Relaxed point defects in Y4Si3 (I-43d)

Each is one defect in a periodic cell, named by the atoms that it adds and removes. Nearby atoms may have rearranged, and its site needn't be the most stable one. Unless it was free, the lattice is the bulk crystal's, which may come from another functional.

One interstitial H atom (HSi18Y24), relaxed in r2SCAN with the lattice free:
43
Lattice="0 -8.76 0 13.2361 -4.38 -4.41 -26.472 17.5199 17.6406" pbc="T T T"
Y 10.456 -5.936 -2.788
Si 9.86 -8.695 -2.28
Si 7.724 -4.375 -2.209
Y 7.182 -10.377 -1.632
Si 4.403 -2.195 -1.115
Y 3.84 -8.185 -0.579
Y 5.004 -4.958 -0.585
Si 2.222 -5.473 -0.001
Y 0.578 -8.168 0.578
Y -0.569 -4.933 0.595
Si -0.001 -2.169 1.12
Y 2.767 -2.774 1.625
Y -2.757 1.734 2.84
Si 0.079 2.149 3.245
Y 0.576 -0.609 3.834
Y -0.642 -3.898 3.862
Si -6.601 -3.307 4.407
Si -2.204 -1.084 4.406
H -2.204 3.287 4.406
Y -4.985 -0.609 4.978
Y -3.767 4.862 4.95
Si -4.487 2.149 5.567
Y -7.233 2.757 6.034
Si -7.739 -0.014 6.614
Si -9.905 4.366 6.608
Y -7.176 5.986 7.187
Y -10.411 7.137 7.188
Si -11.044 1.073 8.815
Si -6.63 3.287 8.813
Y -8.249 0.575 9.391
Y -9.412 3.802 9.397
Si -8.812 6.565 9.927
Y -14.888 6.114 10.382
Y -11.591 7.143 10.444
Si -12.133 4.385 11.021
Si -14.269 8.825 11.091
Y -14.864 2.824 11.6
Y -11.619 10.374 11.6
Si -17.643 10.971 12.101
Y -18.223 4.972 12.644
Y -17.075 8.207 12.627
Si -15.44 5.531 13.226
Y -19.262 10.374 14.852
